Relaxed point defects in Ca11Al14O32 (C2)

Each is one defect in a periodic cell, named by the atoms that it adds and removes. Nearby atoms may have rearranged, and its site needn't be the most stable one. Unless it was free, the lattice is the bulk crystal's, which may come from another functional.

Rh in place of one Ca atom (Al14Ca10O32Rh, charge -2, atomic moments summing to 1.1 μB), loosely relaxed in r2SCAN:
57
Lattice="0.0774 -5.9932 8.4852 0.0774 5.9932 8.4852 -8.4858 -5.9932 -0.0007" pbc="T T T"
Ca -2.964 -1.745 1.278
O -7.127 -5.846 1.9
O -3.266 -3.912 2.311
O -6.175 -3.478 2.81
O -4.581 -1.274 2.923
Al -7.401 -4.662 3.149
Al -4.262 -0.141 4.228
Ca -4.309 -3.282 4.27
O -7.205 -5.281 4.761
Ca -7.439 -7.666 5.251
Ca -1.146 1.338 5.361
O -3.903 -1.254 5.547
O -2.346 -3.518 5.583
O -1.023 -0.916 5.923
Al -2.395 -1.867 6.258
Al -6.664 -4.798 6.376
O -5.231 -3.821 6.405
O -6.395 -6.372 7.108
O -8.097 -4.088 7.057
O -3.647 -6.959 7.259
Ca -5.372 -1.648 7.318
Al -5.229 -7.689 7.525
O -6.299 0.52 7.501
Ca -3.254 -4.665 7.578
O -3.024 -2.258 7.87
O -1.298 3.913 8.131
Al 0.012 2.796 8.49
Ca 0.066 5.961 8.472
O -7.15 -2.081 8.801
Rh -7.181 -6.48 8.99
O -4.934 -8.538 9.055
O -2.021 -5.519 9.49
Al -3.123 -1.689 9.523
Ca -5.048 1.234 9.497
O -4.785 -1.13 9.628
O -2.063 -0.402 9.927
O -0.428 2.001 9.961
Al -6.388 -1.502 10.296
Al -5.9 -7.881 10.492
O -2.728 -2.954 10.598
Al -1.753 1.121 10.676
Al -2.06 -4.509 10.91
O -7.374 -6.914 10.953
O -0.454 -4.055 11.543
Ca -7.26 -4.616 11.608
O -6.703 -2.42 11.685
Ca -0.985 -1.709 11.725
O -1.063 0.628 12.235
O -2.75 -5.266 12.316
O -5.602 -5.251 13.147
O -1.644 -2.405 13.771
Al -0.977 1.326 13.818
O -7.872 -4.008 13.967
Al -6.247 -4.45 14.564
O -5.616 -2.866 14.839
Al -1.974 -1.449 15.141
O -1.241 0.181 15.099

Rh in place of one Ca atom (Al14Ca10O32Rh, atomic moments summing to 1 μB), loosely relaxed in r2SCAN:
57
Lattice="0.0774 -5.9932 8.4852 0.0774 5.9932 8.4852 -8.4858 -5.9932 -0.0007" pbc="T T T"
Ca -3.007 -1.68 1.225
O -7.258 -5.775 1.757
O -6.149 -3.492 2.837
O -4.61 -1.238 2.936
Al -7.412 -4.668 3.132
O -2.747 0.673 3.772
Ca -4.204 -3.289 4.243
Al -4.204 -0.136 4.244
O -7.218 -5.344 4.733
Ca -7.4 -7.681 5.206
Ca -1.137 1.404 5.39
O -2.259 -3.493 5.65
O -3.795 -1.236 5.552
Al -6.59 -4.886 6.336
O -5.194 -3.857 6.326
Al -2.368 -1.863 6.374
O -0.928 -0.911 6.402
O -6.38 -6.44 7.147
O -8.05 -4.306 7.148
O -3.538 -6.951 7.292
Ca -5.399 -1.679 7.259
Al -5.145 -7.66 7.404
O -6.567 0.535 7.532
Ca -3.185 -4.628 7.564
O -3.127 -2.279 7.923
O -1.366 3.68 8.187
Ca -8.405 -6.322 8.486
Rh 0.077 -5.564 8.486
Al -8.407 -3.22 8.486
O -6.962 -2.313 8.784
O -5.201 -8.272 9.05
O -1.765 -5.453 9.438
Ca -5.145 1.367 9.404
Al -3.184 -1.665 9.569
O -4.791 -0.955 9.678
O -1.947 -0.447 9.823
O -0.28 1.689 9.824
Al -6.438 -1.44 10.215
Al -5.961 -7.856 10.597
O -7.398 -6.902 10.568
O -2.726 -2.949 10.613
Al -1.739 1.108 10.634
O -3.136 2.136 10.643
Al -1.959 -4.469 10.905
Ca -7.191 -4.587 11.579
O -0.424 -3.97 11.623
O -6.778 -2.338 11.627
Ca -0.928 -1.688 11.764
O -1.114 0.65 12.238
O -5.587 -5.325 13.201
O -7.829 -3.97 13.833
O -1.467 -2.338 13.829
Al -0.918 1.326 13.84
Al -6.296 -4.472 14.552
O -5.53 -2.952 14.848
Al -1.813 -1.44 15.241
O -1.073 0.218 15.214

Rh in place of one Ca atom (Al14Ca10O32Rh, charge +2, atomic moments summing to 0.9 μB), loosely relaxed in r2SCAN:
57
Lattice="0.0774 -5.9932 8.4852 0.0774 5.9932 8.4852 -8.4858 -5.9932 -0.0007" pbc="T T T"
Ca -3.1 -1.607 1.178
O -7.163 -5.8 1.904
O -6.065 -3.54 2.952
Al -7.35 -4.667 3.209
Al -4.163 -0.112 4.246
Ca -4.161 -3.278 4.254
O -7.339 -5.353 4.804
Ca -7.449 -7.755 5.154
Ca -1.12 1.222 5.423
O -2.225 -3.544 5.536
O -3.73 -1.245 5.535
O -5.219 -3.839 6.33
Al -6.618 -4.857 6.363
Al -2.331 -1.953 6.352
O -0.912 -0.96 6.367
O -6.422 -6.37 7.24
O -8.096 -4.271 7.166
O -3.63 -7.111 7.258
Ca -5.349 -1.643 7.273
Al -5.285 -7.681 7.433
Ca -3.259 -4.708 7.477
O -6.303 0.529 7.504
O -3.008 -2.4 7.954
O -1.317 3.802 8.079
Ca 0.019 -0.329 8.39
Al 0.061 2.804 8.503
O -7.141 -2.042 8.771
O -5.404 -8.276 9.091
O -2.044 -0.191 9.435
Ca -5.079 1.308 9.417
O -2.06 -5.276 9.47
Al -3.077 -1.567 9.503
O -4.741 -1.088 9.678
O -0.197 1.706 9.859
Al -6.38 -1.45 10.273
Al -1.725 1.113 10.553
Al -6.01 -7.947 10.708
O -3.05 2.228 10.664
O -2.349 -2.547 10.848
O -7.649 -7.194 10.932
Al -1.977 -4.352 10.933
O -4.605 -7.153 11.399
Ca -7.078 -4.605 11.595
O -0.359 -3.826 11.58
O -6.704 -2.435 11.616
Rh -0.812 -1.812 11.851
O -1.2 0.308 12.121
O -2.662 -5.183 12.297
O -5.509 -5.253 13.156
O -1.484 -2.335 13.586
Al -0.972 1.181 13.706
O -7.857 -4.16 13.766
Al -6.253 -4.498 14.535
O -5.707 -2.879 14.804
O -1.235 0.112 15.045
Al -1.946 -1.48 15.109
Ca -8.321 -5.975 16.927

Rh in place of one Ca atom (Al14Ca10O32Rh, charge +3, atomic moments summing to 1.8 μB), loosely relaxed in r2SCAN:
57
Lattice="0.0774 -5.9932 8.4852 0.0774 5.9932 8.4852 -8.4858 -5.9932 -0.0007" pbc="T T T"
Ca -3.103 -1.522 1.459
O -7.557 -6.049 1.853
O -6.166 -3.673 2.699
Al -7.474 -4.747 3.106
O -4.83 -1.324 3.061
Ca -4.2 -3.355 4.24
Al -4.204 -0.202 4.241
O -7.25 -5.374 4.726
Ca -7.327 -7.7 5.169
Ca -1.16 1.186 5.34
O -3.576 -1.315 5.427
O -2.239 -3.666 5.776
Al -6.648 -4.833 6.318
O -5.282 -3.749 6.314
Al -2.253 -1.967 6.362
O -0.815 -1.012 6.372
Ca -5.3 -1.531 7.023
O -8.124 -4.235 7.134
O -6.353 -6.349 7.17
O -3.53 -6.898 7.345
Al -5.159 -7.6 7.455
Ca -3.408 -4.536 7.567
O -3.151 -2.219 7.872
O -1.195 4.085 8.411
Ca -8.402 -6.36 8.484
Al -8.405 -3.17 8.482
Rh -8.407 -0.167 8.485
O -7.129 -1.91 8.554
O -5.172 -8.211 9.095
O -1.507 -5.225 9.176
Ca -4.906 1.464 9.395
Al -3.164 -1.605 9.512
O -4.794 -0.9 9.616
O -1.972 -0.351 9.792
O -0.2 1.762 9.835
Al -6.365 -1.454 10.148
O -2.697 -2.919 10.531
Al -6.074 -7.965 10.602
O -7.512 -7.011 10.595
Al -1.675 1.162 10.648
O -3.039 2.248 10.649
Al -1.906 -4.43 10.777
O -6.592 -2.539 11.462
Ca -7.166 -4.816 11.626
O -0.459 -3.984 11.658
Ca -1.004 -1.709 11.807
O -2.756 -5.503 11.865
O -1.076 0.619 12.241
O -5.501 -5.502 13.581
O -7.792 -3.98 13.793
Al -0.854 1.249 13.86
O -1.65 -2.541 13.988
Al -6.347 -4.431 14.676
O -5.55 -2.925 14.927
O -0.776 -0.047 15.115
Al -1.88 -1.455 15.297
O -6.75 -5.224 16.277

Rh in place of one Ca atom (Al14Ca10O32Rh, charge +2, atomic moments summing to 0.9 μB), loosely relaxed in HSE06:
57
Lattice="0.0774 -5.9932 8.4852 0.0774 5.9932 8.4852 -8.4858 -5.9932 -0.0007" pbc="T T T"
Ca -3.105 -1.621 1.174
O -7.165 -5.794 1.907
O -6.062 -3.54 2.952
Al -7.348 -4.661 3.213
Al -4.165 -0.111 4.245
Ca -4.159 -3.282 4.251
O -7.336 -5.349 4.804
Ca -7.451 -7.754 5.156
Ca -1.108 1.2 5.426
O -2.228 -3.55 5.535
O -3.73 -1.248 5.532
O -5.219 -3.839 6.331
Al -6.617 -4.854 6.365
Al -2.334 -1.959 6.355
O -0.916 -0.971 6.367
O -6.422 -6.365 7.242
O -8.098 -4.266 7.164
O -3.635 -7.115 7.253
Ca -5.35 -1.644 7.279
Al -5.292 -7.681 7.43
Ca -3.26 -4.706 7.482
O -6.301 0.529 7.5
O -3.007 -2.403 7.962
O -1.316 3.803 8.072
Ca 0.009 -0.323 8.377
Al 0.061 2.805 8.504
O -7.143 -2.037 8.772
O -5.402 -8.277 9.088
O -2.037 -0.19 9.425
Ca -5.085 1.308 9.417
O -2.056 -5.275 9.484
Al -3.071 -1.558 9.504
O -4.738 -1.09 9.684
O -0.197 1.707 9.86
Al -6.382 -1.448 10.276
Al -1.722 1.102 10.553
Al -6.011 -7.949 10.703
O -3.045 2.216 10.666
O -7.659 -7.213 10.913
Al -1.97 -4.351 10.942
O -2.317 -2.531 10.857
O -4.606 -7.151 11.396
Ca -7.081 -4.59 11.601
O -0.359 -3.804 11.601
O -6.708 -2.428 11.618
Rh -0.8 -1.811 11.85
O -1.201 0.283 12.121
O -2.662 -5.177 12.304
O -5.51 -5.25 13.153
O -1.477 -2.323 13.572
Al -0.977 1.174 13.7
O -7.864 -4.165 13.761
Al -6.258 -4.499 14.533
O -5.717 -2.878 14.803
O -1.24 0.116 15.047
Al -1.947 -1.474 15.107
Ca -8.315 -5.974 16.922

Rh in place of one Ca atom (Al14Ca10O32Rh, charge +1, atomic moments summing to 1.9 μB), relaxed in HSE06:
57
Lattice="0.0774 -5.9932 8.4852 0.0774 5.9932 8.4852 -8.4858 -5.9932 -0.0007" pbc="T T T"
Ca -3.092 -1.611 1.196
O -7.15 -5.812 1.927
O -3.12 -3.776 2.231
O -6.075 -3.528 2.937
Al -7.35 -4.665 3.222
Al -4.175 -0.105 4.223
Ca -4.186 -3.269 4.259
O -7.285 -5.362 4.815
Ca -7.446 -7.75 5.16
Ca -1.104 1.26 5.396
O -2.232 -3.535 5.534
O -3.75 -1.247 5.508
Al -2.342 -1.934 6.333
Al -6.615 -4.87 6.393
O -5.219 -3.849 6.357
O -0.916 -0.961 6.355
O -8.096 -4.271 7.175
O -3.621 -7.084 7.264
O -6.42 -6.378 7.277
Ca -5.338 -1.641 7.293
Al -5.265 -7.681 7.434
Ca -3.23 -4.686 7.513
O -6.282 0.545 7.511
O -3.039 -2.368 7.916
O -1.308 3.828 8.117
Ca -0.008 -0.347 8.432
Al 0.056 2.801 8.509
O -7.14 -2.048 8.771
O -5.335 -8.319 9.074
O -2.097 -0.171 9.438
Ca -5.051 1.286 9.447
O -2.015 -5.333 9.493
Al -3.081 -1.598 9.51
O -4.755 -1.099 9.671
O -0.217 1.708 9.859
Al -6.38 -1.469 10.281
Al -1.726 1.095 10.58
Al -6.023 -7.939 10.656
O -7.631 -7.178 10.733
O -2.4 -2.637 10.726
Al -1.975 -4.335 10.927
O -4.62 -7.146 11.379
Ca -7.136 -4.645 11.615
O -0.359 -3.853 11.649
O -6.736 -2.46 11.613
Rh -0.705 -1.785 11.936
O -1.126 0.349 12.146
O -2.663 -5.2 12.289
O -5.525 -5.255 13.156
O -1.47 -2.338 13.658
Al -0.965 1.2 13.727
O -7.854 -4.134 13.81
Al -6.242 -4.484 14.542
O -5.681 -2.864 14.784
Al -1.929 -1.469 15.13
O -1.232 0.139 15.072
Ca -8.315 -5.981 16.95

Rh in place of one Ca atom (Al14Ca10O32Rh, atomic moments summing to 0.9 μB), relaxed in HSE06:
57
Lattice="0.0774 -5.9932 8.4852 0.0774 5.9932 8.4852 -8.4858 -5.9932 -0.0007" pbc="T T T"
Ca -3.031 -1.714 1.178
O -7.137 -5.773 1.928
O -6.108 -3.461 2.913
Al -7.412 -4.579 3.179
O -2.704 0.763 3.88
Al -4.183 -0.097 4.18
Ca -4.209 -3.309 4.28
O -7.302 -5.268 4.783
Ca -7.443 -7.7 5.182
O -3.828 -1.264 5.447
Ca -1.102 1.414 5.385
O -2.199 -3.44 5.49
Al -2.365 -1.841 6.253
O -0.945 -0.861 6.327
Al -6.611 -4.868 6.381
O -5.204 -3.864 6.4
O -6.457 -6.427 7.195
O -8.066 -4.275 7.193
O -3.613 -6.987 7.308
Ca -5.338 -1.631 7.27
Al -5.229 -7.659 7.409
O -6.228 0.562 7.487
Ca -3.166 -4.569 7.815
O -3.081 -2.203 7.809
O -1.32 3.787 8.047
Ca -0.013 -0.364 8.46
Ca -8.354 -0.021 8.463
Al 0.035 2.791 8.505
O -7.162 -2.053 8.794
O -5.308 -8.332 9.034
Al -3.167 -1.754 9.517
Ca -5.086 1.294 9.468
O -1.82 -5.658 9.604
O -4.779 -1.061 9.678
O -1.983 -0.494 9.745
O -0.318 1.683 9.823
O -3.048 -3.328 10.178
Al -6.396 -1.448 10.298
Al -5.986 -7.876 10.609
O -7.516 -7.024 10.631
Al -1.734 0.98 10.656
O -3.1 2.057 10.705
Al -2.008 -4.489 10.9
O -4.546 -7.134 11.311
Ca -7.197 -4.653 11.622
O -0.436 -3.786 11.553
O -6.805 -2.431 11.621
Rh -0.536 -1.655 12.016
O -1.005 0.464 12.231
O -5.539 -5.243 13.109
O -1.507 -2.244 13.66
Al -0.932 1.292 13.804
O -7.818 -4.051 13.904
Al -6.185 -4.451 14.526
O -5.562 -2.847 14.729
Al -1.94 -1.385 15.122
O -1.24 0.237 15.149

Rh in place of one Ca atom (Al14Ca10O32Rh, charge -1, atomic moments summing to 2 μB), relaxed in HSE06:
57
Lattice="0.0774 -5.9932 8.4852 0.0774 5.9932 8.4852 -8.4858 -5.9932 -0.0007" pbc="T T T"
Ca -3.037 -1.729 1.175
O -7.079 -5.822 1.917
O -6.112 -3.479 2.893
Al -7.378 -4.647 3.177
O -2.76 0.755 3.887
Al -4.216 -0.109 4.208
Ca -4.193 -3.293 4.281
O -7.2 -5.317 4.783
Ca -7.419 -7.702 5.207
Ca -1.088 1.441 5.333
O -3.84 -1.244 5.495
O -2.229 -3.405 5.583
Al -2.365 -1.798 6.298
O -0.928 -0.847 6.34
Al -6.575 -4.877 6.386
O -5.171 -3.867 6.419
O -6.429 -6.433 7.208
O -8.03 -4.259 7.167
O -3.595 -6.986 7.341
Ca -5.317 -1.637 7.301
Al -5.203 -7.667 7.423
O -6.207 0.554 7.508
Ca -3.145 -4.554 7.818
O -3.075 -2.163 7.849
O -1.257 3.859 8.12
Ca 0.024 -0.334 8.497
Ca -8.363 -0.045 8.499
Al 0.069 2.8 8.483
O -7.102 -2.083 8.8
O -5.272 -8.352 9.038
Ca -5.072 1.28 9.48
O -1.874 -5.701 9.581
Al -3.121 -1.752 9.564
O -4.738 -1.083 9.734
O -1.967 -0.466 9.769
O -0.32 1.695 9.775
O -3.004 -3.346 10.173
Al -6.357 -1.489 10.316
O -7.367 -6.88 10.549
Al -5.957 -7.875 10.609
Al -1.739 1.037 10.642
O -3.131 2.082 10.651
Al -2.017 -4.557 10.9
O -4.509 -7.201 11.365
O -0.433 -4.061 11.528
Ca -7.263 -4.694 11.639
O -6.8 -2.457 11.64
Rh -0.443 -1.641 12.084
O -1.046 0.757 12.226
O -5.578 -5.259 13.124
O -1.527 -2.343 13.795
Al -0.94 1.358 13.846
O -7.819 -4.007 14.003
Al -6.184 -4.451 14.551
O -5.524 -2.857 14.74
Al -1.916 -1.392 15.163
O -1.24 0.252 15.16

Rh in place of one Ca atom (Al14Ca10O32Rh, charge -2, atomic moments summing to 1 μB), loosely relaxed in HSE06:
57
Lattice="0.0774 -5.9932 8.4852 0.0774 5.9932 8.4852 -8.4858 -5.9932 -0.0007" pbc="T T T"
Ca -3.08 -1.553 1.287
O -7.224 -5.809 1.886
O -3.122 -3.74 2.156
O -5.884 -3.707 2.906
O -4.667 -1.32 3.011
Al -7.371 -4.608 3.157
O -2.72 0.528 3.711
Al -4.21 -0.161 4.244
Ca -4.122 -3.296 4.259
O -7.279 -5.32 4.767
Ca -7.446 -7.707 5.233
Ca -1.176 1.302 5.352
O -3.789 -1.229 5.586
O -2.231 -3.495 5.696
Al -6.626 -4.852 6.349
O -5.202 -3.863 6.366
Al -2.365 -1.874 6.411
O -0.928 -0.931 6.399
O -8.058 -4.195 7.136
O -6.458 -6.402 7.182
Ca -5.32 -1.639 7.344
Al -5.259 -7.654 7.485
O -3.667 -6.929 7.472
O -6.194 0.536 7.497
Ca -3.218 -4.634 7.603
O -3.093 -2.274 7.961
O -1.244 4.01 8.314
Ca 0.067 -5.964 8.442
Ca 0.012 -0.297 8.497
Al 0.046 2.852 8.473
O -7.09 -2.072 8.773
O -5.272 -8.376 9.08
O -1.976 -5.388 9.423
Ca -4.985 1.296 9.455
Al -3.159 -1.678 9.638
O -4.8 -1.024 9.727
O -2.106 -0.286 9.66
O -0.275 1.721 9.747
Al -6.424 -1.437 10.303
O -7.157 -6.641 10.368
O -3.06 -3.058 10.613
Al -1.72 1.142 10.599
Al -6.003 -8.001 10.664
Al -2.092 -4.432 10.886
Rh -8.363 -8.102 11.096
Ca -7.248 -4.647 11.612
O -0.487 -4.015 11.564
O -6.841 -2.405 11.642
O -1.037 0.829 12.163
O -5.526 -5.222 13.132
Al -0.946 1.27 13.813
O -7.834 -4.075 14.028
O -2.073 -2.88 14.286
Al -6.175 -4.449 14.561
O -5.609 -2.828 14.791
O -1.273 0.039 14.997
Al -2.043 -1.548 15.289

Rh in place of one Ca atom (Al14Ca10O32Rh, charge -3), loosely relaxed in HSE06:
57
Lattice="0.0774 -5.9932 8.4852 0.0774 5.9932 8.4852 -8.4858 -5.9932 -0.0007" pbc="T T T"
Ca -3.098 -1.549 1.302
O -7.241 -5.806 1.903
O -5.793 -3.766 2.905
O -4.679 -1.36 3.026
Al -7.392 -4.502 3.103
O -2.762 0.514 3.707
Al -4.238 -0.187 4.244
Ca -4.109 -3.303 4.253
O -7.277 -5.272 4.734
Ca -7.439 -7.68 5.219
Ca -1.174 1.316 5.335
O -3.797 -1.234 5.598
O -2.23 -3.494 5.72
Al -6.634 -4.837 6.324
O -5.202 -3.853 6.379
Al -2.366 -1.866 6.418
O -0.93 -0.926 6.379
O -6.452 -6.401 7.141
O -8.052 -4.168 7.122
O -3.667 -6.893 7.448
Ca -5.331 -1.636 7.354
Al -5.248 -7.644 7.476
O -6.187 0.541 7.499
Ca -3.23 -4.616 7.619
O -3.101 -2.257 7.966
O -1.241 4.025 8.336
Ca 0.059 -5.9 8.485
Ca 0.055 -0.378 8.545
Al 0.045 2.853 8.474
O -7.094 -2.066 8.781
O -5.188 -8.377 9.063
O -2.018 -5.394 9.427
Ca -4.975 1.301 9.462
Al -3.168 -1.686 9.65
O -4.807 -1.023 9.734
O -2.112 -0.299 9.695
O -0.27 1.708 9.738
O -7.068 -6.592 10.341
Al -6.437 -1.425 10.314
Al -6.022 -8.041 10.63
O -3.131 -3.088 10.602
Al -1.704 1.14 10.602
O -3.007 2.269 10.64
Rh -8.32 -8.223 10.914
Al -2.119 -4.434 10.893
Ca -7.244 -4.699 11.599
O -0.561 -4.049 11.621
O -6.839 -2.421 11.641
O -1.04 0.851 12.178
O -5.54 -5.235 13.148
Al -0.938 1.28 13.828
O -7.834 -4.058 14.048
O -2.114 -2.9 14.349
Al -6.177 -4.438 14.569
O -5.596 -2.82 14.778
O -1.255 0.039 15.004
Al -2.039 -1.539 15.313
